Relaxed structures: I4/mmm Li2CN2(101) on R3m GeTe(11-20)

6 cells of Li2CN2(101) on 4 of GeTe(11-20), with [1-3-1] along [1-100]; the film is strained by +1.6% and −0.9% in the plane and +0.1% along its normal. The learned potential PET-MAD placed the film on the substrate, for up to three pairs of terminations. DFT then relaxed up to 6 Å on each side of the interface, with the rest of the substrate held and the rest of the film rigid, and the same atoms of each slab alone.

The interface (36 C, 44 Ge, 72 Li, 72 N and 44 Te atoms), relaxed in r2SCAN+rVV10:
268
Lattice="-4.0385 6.0019 0 -13.2395 -6.0019 0 0 0 56" pbc="T T F"
Te -13.454 -3.241 7.117
Te -9.135 -3.241 7.117
Te -8.854 2.761 7.117
Te -4.534 2.761 7.117
Ge -13.258 0.068 7.386
Ge -8.939 0.068 7.386
Ge -4.619 0.068 7.386
Ge -0.3 0.068 7.386
Ge -11.16 -3.065 8.997
Ge -6.84 -3.065 8.997
Ge -6.559 2.937 8.997
Ge -2.24 2.937 8.997
Te -15.475 -0.219 9.19
Te -11.156 -0.219 9.19
Te -6.836 -0.219 9.19
Te -2.517 -0.219 9.19
Te -13.417 -3.207 11.383
Te -9.098 -3.207 11.383
Te -8.817 2.795 11.383
Te -4.497 2.795 11.383
Ge -13.045 0.078 11.462
Ge -8.726 0.078 11.462
Ge -4.406 0.078 11.462
Ge -0.087 0.078 11.462
Ge -10.958 -3.014 13.447
Te -15.426 -0.207 13.447
Te -11.106 -0.207 13.447
Te -6.787 -0.207 13.447
Te -2.467 -0.207 13.447
Ge -10.677 2.988 13.447
Ge -6.358 2.988 13.447
Ge -2.038 2.988 13.447
Te -13.407 -3.208 15.535
Te -9.087 -3.208 15.535
Ge -12.977 -0.013 15.535
Ge -8.658 -0.013 15.535
Ge -4.338 -0.013 15.535
Te -8.806 2.794 15.535
Te -4.487 2.794 15.535
Ge -4.057 5.989 15.535
Ge -10.958 -3.014 17.624
Te -15.426 -0.207 17.624
Te -11.106 -0.207 17.624
Te -6.787 -0.207 17.624
Te -2.467 -0.207 17.624
Ge -10.677 2.988 17.624
Ge -6.358 2.988 17.624
Ge -2.038 2.988 17.624
Te -13.407 -3.208 19.712
Te -9.087 -3.208 19.712
Ge -12.977 -0.013 19.712
Ge -8.658 -0.013 19.712
Ge -4.338 -0.013 19.712
Te -8.806 2.794 19.712
Te -4.487 2.794 19.712
Ge -4.057 5.989 19.712
Ge -10.958 -3.014 21.8
Te -15.426 -0.207 21.8
Te -11.106 -0.207 21.8
Te -6.787 -0.207 21.8
Te -2.467 -0.207 21.8
Ge -10.677 2.988 21.8
Ge -6.358 2.988 21.8
Ge -2.038 2.988 21.8
Ge -13.077 0.076 23.739
Te -9.121 -3.207 23.837
Ge -4.369 0.044 23.846
Ge -0.126 0.034 23.794
Ge -8.731 0.064 23.8
Te -13.448 -3.24 23.893
Te -8.832 2.8 23.858
Te -4.487 2.771 23.9
Te -15.405 -0.243 25.974
Te -11.204 -0.224 26.003
Te -6.977 -0.194 26.019
Ge -11.19 -3.081 26.119
Ge -6.892 -3.019 26.063
Ge -6.447 2.917 26.144
Ge -2.151 2.871 26.129
Te -2.463 -0.227 26.16
Ge -0.199 0.03 27.794
Ge -13.257 0.092 27.831
Ge -9.016 0.13 27.843
Te -9.155 -3.243 27.938
Te -8.933 2.819 27.925
Te -13.416 -3.299 28.032
Te -4.574 2.733 28.154
Ge -4.734 0.052 28.271
N -4.627 0.136 30.421
Li -2.54 0.497 30.535
Li -6.278 1.603 30.461
Li -9.765 2.399 30.61
Li -9.298 -2.618 30.745
Li -12.877 -1.603 30.687
Li -16.436 -0.602 30.704
N -8.158 1.221 31.005
N -5.185 5.217 31.036
N -11.276 -2.769 31.105
N -14.867 -1.777 31.073
C -4.917 -0.879 31.101
N -11.667 2.238 31.133
C -15.188 -2.893 31.439
C -8.495 0.125 31.439
C -5.476 4.1 31.432
C -11.613 -3.882 31.472
C -12.041 1.13 31.488
N -11.953 -5.008 31.848
N -5.203 -1.831 31.79
N -12.423 0.015 31.848
N -2.269 1.976 31.816
N -5.768 2.973 31.839
N -8.835 -0.973 31.874
Li -7.261 -2.204 32.243
Li -10.845 -1.228 32.244
Li -14.407 -0.237 32.234
Li -0.685 0.743 32.246
Li -4.224 1.737 32.171
Li -7.739 2.726 32.235
Li -11.963 -5.12 33.91
Li -5.309 -2.089 33.914
Li -8.886 -1.125 33.92
Li -12.447 -0.115 33.91
Li -2.274 1.888 33.893
Li -5.813 2.879 33.902
N -4.276 1.565 34.221
N -7.836 2.593 34.249
N -7.29 -2.408 34.263
N -10.883 -1.408 34.292
N -14.443 -0.413 34.29
N -0.732 0.582 34.284
C -14.765 -1.505 34.747
C -4.586 0.489 34.724
C -8.144 1.504 34.731
C -11.665 2.509 34.733
C -5.082 5.491 34.746
C -11.206 -2.5 34.751
N -11.529 -3.591 35.212
N -15.088 -2.599 35.206
N -4.897 -0.589 35.221
N -8.449 0.418 35.213
N -12.004 1.429 35.207
N -5.394 4.396 35.208
Li -13.526 -3.907 35.568
Li -6.907 -0.906 35.568
Li -10.459 0.095 35.568
Li -14.012 1.095 35.568
Li -3.84 3.095 35.568
Li -7.392 4.096 35.568
Li -11.572 -3.762 37.257
Li -15.124 -2.761 37.257
Li -4.952 -0.761 37.257
Li -8.505 0.239 37.257
Li -12.057 1.24 37.257
Li -5.438 4.241 37.257
N -13.593 -4.078 37.609
N -6.973 -1.077 37.609
N -10.526 -0.077 37.609
N -14.079 0.924 37.609
N -3.907 2.924 37.609
N -7.459 3.925 37.609
C -7.271 -2.169 38.092
C -10.824 -1.168 38.092
C -14.377 -0.168 38.092
C -0.651 0.833 38.092
C -4.204 1.833 38.092
C -7.757 2.833 38.092
N -7.568 -3.26 38.576
N -11.121 -2.259 38.576
N -14.674 -1.259 38.576
N -0.949 -0.259 38.576
N -4.501 0.742 38.576
N -8.054 1.742 38.576
Li -9.592 -3.576 38.928
Li -13.145 -2.576 38.928
Li -2.972 -0.575 38.928
Li -6.525 0.425 38.928
Li -10.078 1.426 38.928
Li -3.458 4.427 38.928
Li -7.637 -3.431 40.617
Li -11.19 -2.431 40.617
Li -14.743 -1.43 40.617
Li -1.018 -0.43 40.617
Li -4.57 0.57 40.617
Li -8.123 1.571 40.617
N -9.659 -3.747 40.969
N -13.212 -2.747 40.969
N -3.039 -0.746 40.969
N -6.592 0.254 40.969
N -10.145 1.254 40.969
N -3.525 4.255 40.969
C -13.509 -3.838 41.453
C -6.889 -0.837 41.453
C -10.442 0.163 41.453
C -13.995 1.163 41.453
C -3.822 3.164 41.453
C -7.375 4.164 41.453
N -13.806 -4.929 41.937
N -7.187 -1.928 41.937
N -10.739 -0.928 41.937
N -14.292 0.072 41.937
N -4.12 2.073 41.937
N -7.672 3.073 41.937
Li -9.21 -2.245 42.289
Li -12.763 -1.244 42.289
Li -16.316 -0.244 42.289
Li -2.591 0.756 42.289
Li -6.143 1.757 42.289
Li -9.696 2.757 42.289
Li -7.256 -2.1 43.978
Li -10.808 -1.099 43.978
Li -14.361 -0.099 43.978
Li -0.636 0.901 43.978
Li -4.189 1.902 43.978
Li -7.741 2.902 43.978
N -9.277 -2.416 44.33
N -12.83 -1.416 44.33
N -16.383 -0.415 44.33
N -2.657 0.585 44.33
N -6.21 1.585 44.33
N -9.763 2.586 44.33
C -9.589 -3.503 44.803
C -13.142 -2.503 44.803
C -2.969 -0.502 44.803
C -6.522 0.498 44.803
C -10.075 1.498 44.803
C -3.455 4.5 44.803
N -13.454 -3.589 45.275
N -6.834 -0.588 45.275
N -10.387 0.412 45.275
N -13.939 1.413 45.275
N -3.767 3.414 45.275
N -7.32 4.414 45.275
Li -11.904 -4.9 45.646
Li -5.284 -1.899 45.646
Li -8.837 -0.898 45.646
Li -12.39 0.102 45.646
Li -2.217 2.103 45.646
Li -5.77 3.103 45.646
Li -13.499 -3.741 47.322
Li -6.879 -0.74 47.322
Li -10.432 0.261 47.322
Li -13.984 1.261 47.322
Li -3.812 3.262 47.322
Li -7.365 4.262 47.322
N -11.938 -5.011 47.701
N -5.318 -2.01 47.701
N -8.871 -1.01 47.701
N -12.424 -0.01 47.701
N -2.251 1.991 47.701
N -5.804 2.991 47.701
C -9.192 -2.112 48.147
C -12.745 -1.112 48.147
C -16.298 -0.111 48.147
C -2.572 0.889 48.147
C -6.125 1.89 48.147
C -9.678 2.89 48.147
N -9.512 -3.204 48.59
N -13.065 -2.204 48.59
N -2.893 -0.203 48.59
N -6.445 0.797 48.59
N -9.998 1.797 48.59
N -3.378 4.798 48.59
Li -11.481 -3.399 48.853
Li -15.034 -2.399 48.853
Li -4.862 -0.398 48.853
Li -8.414 0.602 48.853
Li -11.967 1.602 48.853
Li -5.347 4.603 48.853

The strained slab of I4/mmm Li2CN2(101) alone (36 C, 72 Li and 72 N atoms), relaxed in r2SCAN+rVV10:
180
Lattice="-4.0385 6.0019 0 -13.2395 -6.0019 0 0 0 32" pbc="T T F"
Li -9.303 -2.607 6.931
Li -12.856 -1.606 6.931
Li -16.409 -0.606 6.931
Li -2.684 0.394 6.932
Li -6.236 1.394 6.932
Li -9.789 2.395 6.931
N -11.273 -2.795 7.196
N -14.825 -1.795 7.196
N -4.653 0.206 7.196
N -8.206 1.206 7.196
N -11.758 2.207 7.196
N -5.139 5.208 7.196
C -11.594 -3.895 7.626
C -15.147 -2.895 7.626
C -4.974 -0.894 7.626
C -8.527 0.106 7.626
C -12.08 1.106 7.626
C -5.46 4.107 7.626
N -11.917 -5 8.065
N -5.297 -2 8.065
N -8.85 -0.999 8.065
N -12.403 0.001 8.065
N -2.23 2.002 8.065
N -5.783 3.002 8.065
Li -7.289 -2.267 8.452
Li -10.841 -1.267 8.452
Li -14.394 -0.266 8.452
Li -0.669 0.734 8.452
Li -4.222 1.734 8.452
Li -7.774 2.735 8.452
Li -11.95 -5.115 10.129
Li -5.33 -2.115 10.129
Li -8.883 -1.114 10.129
Li -12.435 -0.114 10.129
Li -2.263 1.887 10.129
Li -5.816 2.887 10.129
N -7.331 -2.417 10.492
N -10.884 -1.417 10.492
N -14.437 -0.417 10.492
N -0.712 0.584 10.492
N -4.264 1.584 10.492
N -7.817 2.584 10.492
C -11.203 -2.505 10.964
C -14.756 -1.504 10.964
C -4.583 0.496 10.964
C -8.136 1.497 10.964
C -11.689 2.497 10.964
C -5.069 5.498 10.964
N -11.522 -3.593 11.436
N -15.074 -2.593 11.436
N -4.902 -0.592 11.436
N -8.455 0.408 11.436
N -12.007 1.409 11.436
N -5.388 4.41 11.436
Li -13.523 -3.904 11.792
Li -6.903 -0.903 11.792
Li -10.456 0.097 11.792
Li -14.008 1.097 11.792
Li -3.836 3.098 11.792
Li -7.389 4.098 11.792
Li -11.568 -3.759 13.481
Li -15.121 -2.759 13.481
Li -4.948 -0.759 13.481
Li -8.501 0.242 13.481
Li -12.054 1.242 13.481
Li -5.434 4.243 13.481
N -13.589 -4.076 13.833
N -6.97 -1.075 13.833
N -10.523 -0.074 13.833
N -14.075 0.926 13.833
N -3.903 2.927 13.833
N -7.455 3.927 13.833
C -7.267 -2.166 14.316
C -10.82 -1.166 14.316
C -14.373 -0.165 14.316
C -0.648 0.835 14.316
C -4.2 1.835 14.316
C -7.753 2.836 14.316
N -7.564 -3.257 14.8
N -11.117 -2.257 14.8
N -14.67 -1.257 14.8
N -0.945 -0.256 14.8
N -4.498 0.744 14.8
N -8.05 1.744 14.8
Li -9.588 -3.574 15.152
Li -13.141 -2.573 15.152
Li -2.968 -0.573 15.152
Li -6.521 0.428 15.152
Li -10.074 1.428 15.152
Li -3.454 4.429 15.152
Li -7.633 -3.429 16.841
Li -11.186 -2.428 16.841
Li -14.739 -1.428 16.841
Li -1.014 -0.428 16.841
Li -4.566 0.573 16.841
Li -8.119 1.573 16.841
N -9.655 -3.745 17.193
N -13.208 -2.744 17.193
N -3.035 -0.744 17.193
N -6.588 0.256 17.193
N -10.141 1.257 17.193
N -3.521 4.258 17.193
C -13.505 -3.836 17.677
C -6.886 -0.835 17.677
C -10.438 0.166 17.677
C -13.991 1.166 17.677
C -3.819 3.166 17.677
C -7.372 4.167 17.677
N -13.803 -4.927 18.16
N -7.183 -1.926 18.16
N -10.736 -0.926 18.16
N -14.288 0.075 18.16
N -4.116 2.075 18.16
N -7.669 3.076 18.16
Li -9.207 -2.242 18.513
Li -12.759 -1.242 18.513
Li -16.312 -0.242 18.513
Li -2.587 0.759 18.513
Li -6.139 1.759 18.513
Li -9.692 2.759 18.513
Li -7.252 -2.097 20.202
Li -10.805 -1.097 20.202
Li -14.357 -0.097 20.202
Li -0.632 0.904 20.202
Li -4.185 1.904 20.202
Li -7.738 2.904 20.202
N -9.273 -2.413 20.554
N -12.826 -1.413 20.554
N -16.379 -0.413 20.554
N -2.654 0.587 20.554
N -6.206 1.588 20.554
N -9.759 2.588 20.554
C -9.585 -3.501 21.026
C -13.138 -2.5 21.026
C -2.965 -0.5 21.026
C -6.518 0.501 21.026
C -10.071 1.501 21.026
C -3.451 4.502 21.026
N -13.45 -3.586 21.498
N -6.83 -0.585 21.498
N -10.383 0.415 21.498
N -13.936 1.415 21.498
N -3.763 3.416 21.498
N -7.316 4.416 21.498
Li -11.9 -4.897 21.87
Li -5.281 -1.896 21.87
Li -8.833 -0.896 21.87
Li -12.386 0.104 21.87
Li -2.214 2.105 21.87
Li -5.766 3.105 21.87
Li -13.495 -3.738 23.546
Li -6.875 -0.737 23.546
Li -10.428 0.263 23.546
Li -13.981 1.263 23.546
Li -3.808 3.264 23.546
Li -7.361 4.264 23.546
N -11.934 -5.009 23.925
N -5.314 -2.008 23.925
N -8.867 -1.008 23.925
N -12.42 -0.007 23.925
N -2.247 1.993 23.925
N -5.8 2.994 23.925
C -9.188 -2.109 24.371
C -12.741 -1.109 24.371
C -16.294 -0.109 24.371
C -2.569 0.892 24.371
C -6.121 1.892 24.371
C -9.674 2.892 24.371
N -9.508 -3.202 24.814
N -13.061 -2.202 24.814
N -2.889 -0.201 24.814
N -6.441 0.799 24.814
N -9.994 1.8 24.814
N -3.374 4.801 24.814
Li -11.477 -3.397 25.077
Li -15.03 -2.397 25.077
Li -4.858 -0.396 25.077
Li -8.411 0.604 25.077
Li -11.963 1.605 25.077
Li -5.343 4.606 25.077
